Relaxed structures from a DFT study of atomic H adsorbed on bare zinc-blende ZnS(110)

They can include metastable forms and reference structures, such as a clean host or a free molecule. Learned potentials proposed many of the starting structures, and made any amorphous part.

A slab (HS30Zn30, net moment 1 μB), relaxed in r2SCAN+rVV10 with the first 24 atoms held:
61
Lattice="11.3905 0 0 0 10.7391 0 0 0 25" pbc="T T F"
S 1.899 3.935 5
S 5.695 3.935 5.001
S 9.492 3.935 5
S 1.899 9.304 5
S 5.695 9.304 5.001
S 9.492 9.304 5
Zn 0 5.002 5.55
Zn 3.797 5.002 5.551
Zn 7.594 5.002 5.551
Zn 0 10.371 5.551
Zn 3.797 10.371 5.551
Zn 7.594 10.371 5.551
S 0 1.351 7.039
S 3.797 1.351 7.039
S 7.594 1.351 7.039
Zn 1.899 2.704 6.959
Zn 5.695 2.704 6.959
Zn 9.492 2.704 6.959
S 0 6.721 7.039
S 3.797 6.72 7.039
S 7.594 6.72 7.039
Zn 1.899 8.074 6.959
Zn 5.695 8.073 6.959
Zn 9.492 8.074 6.959
Zn 11.378 0.014 8.936
S 1.911 4.007 8.932
S 5.679 4.028 8.938
Zn 11.38 5.332 8.911
Zn 7.598 5.368 8.94
S 1.901 9.409 8.876
S 5.705 9.37 8.933
S 9.497 9.364 8.931
Zn 3.821 10.731 8.928
Zn 7.607 10.733 8.935
S 9.484 3.972 8.95
Zn 3.779 5.422 8.975
S 3.821 1.345 10.813
S 7.613 1.322 10.847
S 7.56 6.736 10.831
S 11.351 6.662 10.814
S 0.053 1.279 10.863
Zn 9.539 2.636 10.926
Zn 1.899 2.684 10.884
Zn 5.72 2.705 10.887
S 3.695 6.831 10.878
Zn 5.657 8.104 10.917
Zn 9.489 8.057 10.904
Zn 1.721 8.183 10.855
Zn 11.382 4.946 12.302
Zn 3.778 5.032 12.272
Zn 7.6 4.996 12.292
Zn 0.336 10.155 12.277
Zn 7.728 10.335 12.343
Zn 3.951 10.631 12.556
S 1.911 3.92 12.849
S 5.676 3.96 12.832
S 9.654 9.275 12.849
S 9.478 3.905 12.865
S 5.749 9.333 12.887
S 2.053 10.687 13.853
H 2.187 9.455 14.375

A slab (HS30Zn30, net moment 1 μB), relaxed in r2SCAN+rVV10 with the first 24 atoms held:
61
Lattice="11.3905 0 0 0 10.7391 0 0 0 25" pbc="T T F"
S 1.899 3.935 5
S 5.695 3.935 5.001
S 9.492 3.935 5
S 1.899 9.304 5
S 5.695 9.304 5.001
S 9.492 9.304 5
Zn 0 5.002 5.55
Zn 3.797 5.002 5.551
Zn 7.594 5.002 5.551
Zn 0 10.371 5.551
Zn 3.797 10.371 5.551
Zn 7.594 10.371 5.551
S 0 1.351 7.039
S 3.797 1.351 7.039
S 7.594 1.351 7.039
Zn 1.899 2.704 6.959
Zn 5.695 2.704 6.959
Zn 9.492 2.704 6.959
S 0 6.721 7.039
S 3.797 6.72 7.039
S 7.594 6.72 7.039
Zn 1.899 8.074 6.959
Zn 5.695 8.073 6.959
Zn 9.492 8.074 6.959
Zn 0.001 0.001 8.935
Zn 7.594 0.002 8.936
S 1.893 4.002 8.927
S 5.697 4.009 8.925
S 9.492 4.002 8.932
Zn 3.79 5.355 8.93
Zn 7.599 5.371 8.935
Zn 11.387 5.37 8.934
S 1.897 9.376 8.929
S 5.698 9.374 8.931
S 9.491 9.376 8.935
Zn 3.798 10.734 8.931
S 3.801 1.347 10.828
S 0.014 1.358 10.826
S 7.59 1.361 10.832
S -0.001 6.721 10.826
S 3.791 6.709 10.806
S 7.59 6.716 10.834
Zn 1.921 2.72 10.903
Zn 5.681 2.713 10.879
Zn 9.503 2.702 10.906
Zn 1.905 8.068 10.896
Zn 5.679 8.062 10.898
Zn 9.49 8.071 10.908
Zn 0.022 5.001 12.315
Zn 7.618 4.992 12.316
Zn 0.004 10.374 12.307
Zn 3.796 10.362 12.312
Zn 7.588 10.37 12.308
Zn 3.813 5.153 12.516
S 1.928 3.947 12.853
S 5.723 3.911 12.866
S 9.514 3.929 12.864
S 1.897 9.297 12.857
S 5.695 9.294 12.857
S 9.492 9.312 12.859
H 4.389 6.151 13.73

A slab (HS30Zn30, net moment 1 μB), relaxed in r2SCAN+rVV10 with the first 24 atoms held:
61
Lattice="11.3905 0 0 0 10.7391 0 0 0 25" pbc="T T F"
S 1.899 3.935 5
S 5.695 3.935 5.001
S 9.492 3.935 5
S 1.899 9.304 5
S 5.695 9.304 5.001
S 9.492 9.304 5
Zn 0 5.002 5.55
Zn 3.797 5.002 5.551
Zn 7.594 5.002 5.551
Zn 0 10.371 5.551
Zn 3.797 10.371 5.551
Zn 7.594 10.371 5.551
S 0 1.351 7.039
S 3.797 1.351 7.039
S 7.594 1.351 7.039
Zn 1.899 2.704 6.959
Zn 5.695 2.704 6.959
Zn 9.492 2.704 6.959
S 0 6.721 7.039
S 3.797 6.72 7.039
S 7.594 6.72 7.039
Zn 1.899 8.074 6.959
Zn 5.695 8.073 6.959
Zn 9.492 8.074 6.959
Zn 0 0 8.935
Zn 7.592 0.001 8.934
S 1.897 4.011 8.922
S 5.7 4.003 8.926
S 9.493 4.002 8.933
Zn 3.804 5.359 8.932
Zn 7.597 5.37 8.934
Zn 11.385 5.373 8.936
S 1.896 9.372 8.933
S 5.696 9.373 8.93
S 9.493 9.375 8.935
Zn 3.796 10.733 8.929
S 3.795 1.347 10.825
S 0.003 1.362 10.829
S 7.58 1.358 10.826
S 0.003 6.715 10.836
S 3.801 6.704 10.814
S 7.594 6.72 10.828
Zn 1.914 2.711 10.871
Zn 5.674 2.721 10.903
Zn 9.481 2.702 10.905
Zn 1.916 8.062 10.901
Zn 5.686 8.065 10.898
Zn 9.493 8.07 10.909
Zn 7.567 5 12.317
Zn 11.364 4.99 12.314
Zn 0.004 10.371 12.306
Zn 3.798 10.365 12.312
Zn 7.589 10.373 12.307
Zn 3.777 5.147 12.52
S 1.864 3.899 12.865
S 5.664 3.942 12.856
S 9.467 3.929 12.865
S 1.899 9.298 12.857
S 5.696 9.297 12.857
S 9.492 9.313 12.859
H 3.152 6.042 13.782
